Relaxed structures: P4/nmm LaSF(101) on P63/m LaBr3(10-11)

2 cells of LaSF(101) on 1 of LaBr3(10-11), with [010] along [1-210]; the film is strained by +2.8% and −1.3% in the plane and −0.4% along its normal. The learned potential PET-MAD placed the film on the substrate, for up to three pairs of terminations. DFT then relaxed up to 6 Å on each side of the interface, with the rest of the substrate held and the rest of the film rigid, and the same atoms of each slab alone.

The interface (30 Br, 24 F, 34 La and 24 S atoms), relaxed in r2SCAN+rVV10:
112
Lattice="7.973 0 0 3.9865 8.2501 0 0 0 53.76" pbc="T T F"
Br 10.121 4.457 7.109
Br 0.496 0.732 7.223
Br 6.814 5.677 7.789
La 4.009 6.221 8.628
La 7.998 3.104 9.076
Br 4.858 3.247 9.327
Br 6.678 0.307 10.124
Br 9.818 5.114 10.575
Br 2.068 1.53 10.803
Br 5.299 6.289 11.347
Br 7.13 3.329 12.07
La 3.988 3.618 12.275
La 7.973 0.472 12.895
Br 4.833 0.77 13.09
Br 10.698 6.058 13.851
Br 1.878 2.598 14.286
Br 6.095 7.286 14.654
Br 5.248 3.826 15.089
Br 7.126 0.864 15.849
La 3.986 1.163 16.044
La 3.986 6.251 16.674
Br 8.82 6.549 16.869
Br 2.725 3.587 17.63
Br 1.878 0.127 18.065
Br 6.095 4.815 18.433
Br 5.248 1.355 18.868
Br 11.113 6.643 19.628
La 7.973 6.941 19.823
La 3.977 3.766 20.453
Br 8.827 4.194 20.777
Br 2.653 1.115 21.391
Br 5.849 5.908 21.693
Br 6.149 2.368 22.336
Br 9.224 7.179 22.988
Br 3.214 4.187 23.334
La 7.633 4.801 23.929
La 3.789 1.289 24.186
Br 5.758 7.427 24.595
Br 1.463 2.592 25.641
Br 5.816 2.878 25.711
S 7.799 5.519 26.589
F 3.91 0.707 26.653
S 3.64 5.532 26.733
F 7.637 0.491 27.254
La 5.628 7.194 27.729
La 9.742 7.237 27.861
La 7.7 2.846 28.138
La 3.702 3.031 28.066
F 1.768 1.558 28.711
F 5.66 1.586 28.771
S 5.73 4.676 29.36
S 9.659 4.662 29.406
S 7.68 7.608 29.968
S 3.72 7.58 30.072
F 3.709 2.53 30.562
F 7.696 2.483 30.579
La 1.727 1.072 31.338
La 5.692 1.076 31.349
La 3.709 4.978 31.535
La 7.693 4.999 31.529
F 5.702 3.562 32.315
F 9.688 3.562 32.315
S 5.701 6.752 32.834
S 9.688 6.752 32.834
S 3.711 1.382 33.515
S 7.697 1.382 33.515
F 3.709 4.58 34.045
F 7.696 4.58 34.045
La 1.716 3.15 34.827
La 5.703 3.15 34.827
La 3.709 7.077 34.996
La 7.695 7.077 34.996
F 5.702 5.653 35.789
F 9.688 5.653 35.789
S 1.715 0.593 36.309
S 5.701 0.593 36.309
S 3.711 3.473 36.99
S 7.697 3.473 36.99
F 3.709 6.67 37.52
F 7.696 6.67 37.52
La 5.703 5.24 38.302
La 9.689 5.24 38.302
La 3.709 0.917 38.471
La 7.695 0.917 38.471
F 5.702 7.743 39.264
F 9.688 7.743 39.264
S 1.715 2.683 39.784
S 5.701 2.683 39.784
S 3.711 5.563 40.465
S 7.697 5.563 40.465
F 3.709 0.511 40.995
F 7.696 0.511 40.995
La 5.703 7.31 41.773
La 9.689 7.31 41.773
La 3.708 3.001 41.967
La 7.694 3.001 41.967
F 1.716 1.539 42.748
F 5.702 1.539 42.748
S 5.702 4.696 43.296
S 9.688 4.696 43.296
S 3.708 7.604 43.898
S 7.695 7.604 43.898
F 3.705 2.381 44.624
F 7.692 2.381 44.624
La 1.713 1.054 45.199
La 5.699 1.054 45.199
La 3.706 5.106 45.544
La 7.693 5.106 45.544
F 1.71 3.351 46.202
F 5.696 3.351 46.202
S 5.7 6.836 46.649
S 9.687 6.836 46.649

The strained slab of P4/nmm LaSF(101) alone (24 F, 24 La and 24 S atoms), relaxed in r2SCAN+rVV10:
72
Lattice="7.973 0 0 3.9865 8.2501 0 0 0 33.6" pbc="T T F"
S 3.718 5.41 6.815
S 7.705 5.41 6.815
F 3.712 0.642 7.259
F 7.709 0.644 7.257
La 5.712 7.125 7.92
La 9.698 7.121 7.92
La 3.718 2.936 8.259
La 7.705 2.936 8.26
F 1.725 1.625 8.842
F 5.711 1.625 8.835
S 5.712 4.644 9.555
S 9.698 4.644 9.556
S 3.718 7.566 10.157
S 7.705 7.565 10.157
F 3.719 2.476 10.712
F 7.704 2.477 10.712
La 1.726 1.037 11.483
La 5.712 1.037 11.483
La 3.719 4.96 11.691
La 7.705 4.959 11.691
F 1.725 3.524 12.464
F 5.712 3.524 12.464
S 5.711 6.714 12.983
S 9.698 6.714 12.983
S 3.721 1.344 13.665
S 7.707 1.344 13.665
F 3.719 4.541 14.194
F 7.706 4.541 14.194
La 1.726 3.111 14.976
La 5.713 3.111 14.976
La 3.719 7.038 15.145
La 7.705 7.038 15.145
F 5.712 5.614 15.939
F 9.698 5.614 15.939
S 1.725 0.554 16.459
S 5.711 0.554 16.459
S 3.721 3.434 17.14
S 7.707 3.434 17.14
F 3.719 6.632 17.669
F 7.706 6.632 17.669
La 5.713 5.202 18.451
La 9.699 5.202 18.451
La 3.719 0.879 18.62
La 7.705 0.879 18.62
F 5.712 7.705 19.414
F 9.698 7.705 19.414
S 1.725 2.645 19.933
S 5.711 2.645 19.933
S 3.721 5.525 20.615
S 7.707 5.525 20.615
F 3.719 0.472 21.144
F 7.706 0.472 21.144
La 5.713 7.271 21.922
La 9.699 7.271 21.922
La 3.718 2.962 22.116
La 7.704 2.962 22.116
F 1.726 1.501 22.897
F 5.712 1.501 22.897
S 5.712 4.657 23.445
S 9.698 4.657 23.445
S 3.718 7.565 24.047
S 7.705 7.565 24.047
F 3.715 2.343 24.774
F 7.702 2.343 24.774
La 1.723 1.015 25.348
La 5.709 1.015 25.348
La 3.716 5.068 25.693
La 7.703 5.068 25.693
F 1.72 3.313 26.351
F 5.706 3.313 26.351
S 5.71 6.798 26.798
S 9.697 6.798 26.798
